Relaxed structures from a DFT study of SiMeCl3 adsorbed on Si(100)-(2×1), with one Cl on each dimer atom

They can include metastable forms and reference structures, such as a clean host or a free molecule. Learned potentials proposed many of the starting structures, and made any amorphous part.

A slab (CCl11H19Si57), relaxed in r2SCAN+rVV10 with the first 32 atoms held:
88
Lattice="10.8715 0 0 0 10.8715 0 0 0 32" pbc="T T F"
H 0.805 0.805 5.004
H 6.24 0.804 5
H 1.913 1.913 5.004
H 7.35 1.914 5
H 3.523 3.523 5.004
H 8.958 3.522 5
H 4.63 4.63 5.004
H 10.068 4.632 5
H 0.804 6.24 5
H 6.241 6.241 5.004
H 7.348 7.348 5.004
H 1.914 7.35 5
H 3.522 8.958 5
H 8.959 8.959 5.004
H 4.632 10.068 5
H 10.066 10.066 5.004
Si 0 0 5.927
Si 5.436 0 5.927
Si 2.718 2.718 5.927
Si 8.154 2.718 5.927
Si 0 5.436 5.927
Si 5.436 5.436 5.927
Si 2.718 8.154 5.927
Si 8.154 8.154 5.927
Si 4.077 1.359 7.286
Si 9.513 1.359 7.286
Si 1.359 4.077 7.286
Si 6.795 4.077 7.286
Si 4.077 6.795 7.286
Si 9.513 6.795 7.286
Si 1.359 9.513 7.286
Si 6.795 9.513 7.286
Si 8.132 0.022 8.643
Si 5.457 2.697 8.642
Si 10.85 2.74 8.643
Si 8.176 5.414 8.642
Si 2.696 5.458 8.643
Si 0.022 8.132 8.642
Si 5.414 8.175 8.643
Si 2.74 10.85 8.641
Si 1.361 1.359 9.921
Si 4.077 4.076 9.923
Si 6.795 6.793 9.922
Si 9.514 9.512 9.922
Si 6.794 1.361 10.076
Si 9.513 4.079 10.077
Si 1.358 6.795 10.078
Si 4.075 9.513 10.076
Si 0.004 -0.001 11.242
Si 2.718 2.718 11.246
Si 5.437 5.433 11.245
Si 8.155 8.152 11.242
Si 5.432 0.003 11.471
Si 8.153 2.721 11.473
Si 0 5.436 11.477
Si 2.716 8.154 11.474
Si 9.582 1.297 12.715
Si 4.011 1.425 12.728
Si 1.424 4.01 12.728
Si 6.729 4.141 12.73
Si 4.139 6.726 12.721
Si 9.446 6.861 12.728
Si 6.857 9.447 12.714
Si 1.294 9.579 12.729
Si 2.215 0.504 13.944
Si 0.502 2.213 13.941
Si 4.933 3.219 13.945
Si 3.222 4.932 13.94
Si 7.646 5.944 13.939
Si 5.935 7.653 13.927
Si 10.361 8.664 13.938
Si 8.652 10.375 13.92
Cl 8.152 0.03 15.846
Cl 2.716 0.007 15.877
Cl 5.426 2.715 15.878
Cl 10.868 2.707 15.874
Cl 2.722 5.437 15.872
Cl 8.132 5.465 15.884
Cl 5.431 8.168 15.856
Cl 10.834 8.185 15.886
H 8.054 8.497 17.683
Cl 5.578 10.68 18.483
C 7.76 8.341 18.722
H 6.958 7.602 18.753
H 8.617 7.955 19.276
Cl 8.689 0.448 19.397
Si 7.201 9.923 19.471
Cl 6.678 9.648 21.422

A slab (CCl11H19Si57), relaxed in r2SCAN+rVV10 with the first 32 atoms held:
88
Lattice="10.8715 0 0 0 10.8715 0 0 0 32" pbc="T T F"
H 0.805 0.805 5.004
H 6.24 0.804 5
H 1.913 1.913 5.004
H 7.35 1.914 5
H 3.523 3.523 5.004
H 8.958 3.522 5
H 4.63 4.63 5.004
H 10.068 4.632 5
H 0.804 6.24 5
H 6.241 6.241 5.004
H 7.348 7.348 5.004
H 1.914 7.35 5
H 3.522 8.958 5
H 8.959 8.959 5.004
H 4.632 10.068 5
H 10.066 10.066 5.004
Si 0 0 5.927
Si 5.436 0 5.927
Si 2.718 2.718 5.927
Si 8.154 2.718 5.927
Si 0 5.436 5.927
Si 5.436 5.436 5.927
Si 2.718 8.154 5.927
Si 8.154 8.154 5.927
Si 4.077 1.359 7.286
Si 9.513 1.359 7.286
Si 1.359 4.077 7.286
Si 6.795 4.077 7.286
Si 4.077 6.795 7.286
Si 9.513 6.795 7.286
Si 1.359 9.513 7.286
Si 6.795 9.513 7.286
Si 8.132 0.022 8.643
Si 5.458 2.696 8.644
Si 10.85 2.739 8.642
Si 8.175 5.414 8.643
Si 2.697 5.457 8.643
Si 0.022 8.132 8.643
Si 5.414 8.176 8.642
Si 2.74 10.85 8.643
Si 1.359 1.36 9.922
Si 4.077 4.077 9.924
Si 6.794 6.795 9.922
Si 9.512 9.513 9.922
Si 6.795 1.358 10.078
Si 9.512 4.075 10.077
Si 1.36 6.794 10.077
Si 4.078 9.513 10.077
Si 10.87 0.002 11.244
Si 2.718 2.718 11.246
Si 5.435 5.437 11.245
Si 8.152 8.155 11.244
Si 5.436 0 11.476
Si 8.154 2.716 11.475
Si 0.002 5.432 11.472
Si 2.72 8.153 11.473
Si 9.578 1.293 12.729
Si 4.01 1.424 12.727
Si 1.425 4.01 12.727
Si 6.727 4.139 12.724
Si 4.141 6.728 12.729
Si 9.447 6.857 12.718
Si 6.86 9.447 12.729
Si 1.294 9.579 12.719
Si 2.214 0.5 13.941
Si 0.504 2.213 13.942
Si 4.932 3.221 13.941
Si 3.22 4.932 13.944
Si 7.651 5.936 13.932
Si 5.942 7.647 13.94
Si 10.371 8.652 13.927
Si 8.661 10.362 13.94
Cl 0.007 2.715 15.875
Cl 5.436 2.721 15.874
Cl 2.717 5.432 15.875
Cl 8.161 5.441 15.865
Cl 5.46 8.133 15.884
Cl 0.014 8.154 15.857
Cl 8.178 10.839 15.886
Cl 2.71 10.866 15.873
H 8.581 7.969 17.867
Cl 10.754 5.416 18.45
C 8.492 7.638 18.903
H 7.745 6.844 18.953
Cl 0.66 8.487 19.393
Si 10.108 7.03 19.527
H 8.154 8.477 19.514
Cl 9.956 6.464 21.48

A slab (CCl11H19Si57), relaxed in r2SCAN+rVV10 with the first 32 atoms held:
88
Lattice="10.8715 0 0 0 10.8715 0 0 0 32" pbc="T T F"
H 0.805 0.805 5.004
H 6.24 0.804 5
H 1.913 1.913 5.004
H 7.35 1.914 5
H 3.523 3.523 5.004
H 8.958 3.522 5
H 4.63 4.63 5.004
H 10.068 4.632 5
H 0.804 6.24 5
H 6.241 6.241 5.004
H 7.348 7.348 5.004
H 1.914 7.35 5
H 3.522 8.958 5
H 8.959 8.959 5.004
H 4.632 10.068 5
H 10.066 10.066 5.004
Si 0 0 5.927
Si 5.436 0 5.927
Si 2.718 2.718 5.927
Si 8.154 2.718 5.927
Si 0 5.436 5.927
Si 5.436 5.436 5.927
Si 2.718 8.154 5.927
Si 8.154 8.154 5.927
Si 4.077 1.359 7.286
Si 9.513 1.359 7.286
Si 1.359 4.077 7.286
Si 6.795 4.077 7.286
Si 4.077 6.795 7.286
Si 9.513 6.795 7.286
Si 1.359 9.513 7.286
Si 6.795 9.513 7.286
Si 8.132 0.023 8.643
Si 5.457 2.697 8.643
Si 10.85 2.74 8.643
Si 8.176 5.414 8.642
Si 2.697 5.457 8.644
Si 0.023 8.131 8.642
Si 5.414 8.175 8.643
Si 2.74 10.85 8.642
Si 1.362 1.361 9.92
Si 4.077 4.078 9.926
Si 6.793 6.793 9.921
Si 9.513 9.512 9.92
Si 6.794 1.36 10.077
Si 9.513 4.079 10.076
Si 1.36 6.795 10.078
Si 4.076 9.513 10.077
Si 0.003 0 11.238
Si 2.718 2.718 11.248
Si 5.437 5.437 11.249
Si 8.153 8.151 11.239
Si 5.434 0.001 11.473
Si 8.152 2.722 11.472
Si 0 5.436 11.475
Si 2.719 8.153 11.475
Si 9.58 1.295 12.713
Si 4.012 1.425 12.73
Si 1.424 4.013 12.729
Si 6.73 4.144 12.731
Si 4.144 6.731 12.73
Si 9.445 6.861 12.723
Si 6.858 9.444 12.716
Si 1.293 9.579 12.723
Si 2.211 0.504 13.938
Si 0.5 2.213 13.936
Si 4.934 3.221 13.945
Si 3.222 4.933 13.942
Si 7.651 5.942 13.944
Si 5.941 7.654 13.943
Si 10.364 8.661 13.931
Si 8.653 10.373 13.919
Cl 8.13 0.033 15.837
Cl 2.693 0.008 15.88
Cl 5.428 2.725 15.88
Cl 10.866 2.696 15.875
Cl 2.723 5.429 15.877
Cl 8.15 5.456 15.88
Cl 5.46 8.16 15.878
Cl 10.859 8.161 15.867
H 10.637 10.822 17.576
C 10.801 10.658 18.642
Cl 8.384 8.555 18.717
H 0.639 9.838 18.764
H 0.36 0.691 19.074
Cl 7.876 0.913 19.242
Si 9.216 10.258 19.479
Cl 9.509 9.98 21.477
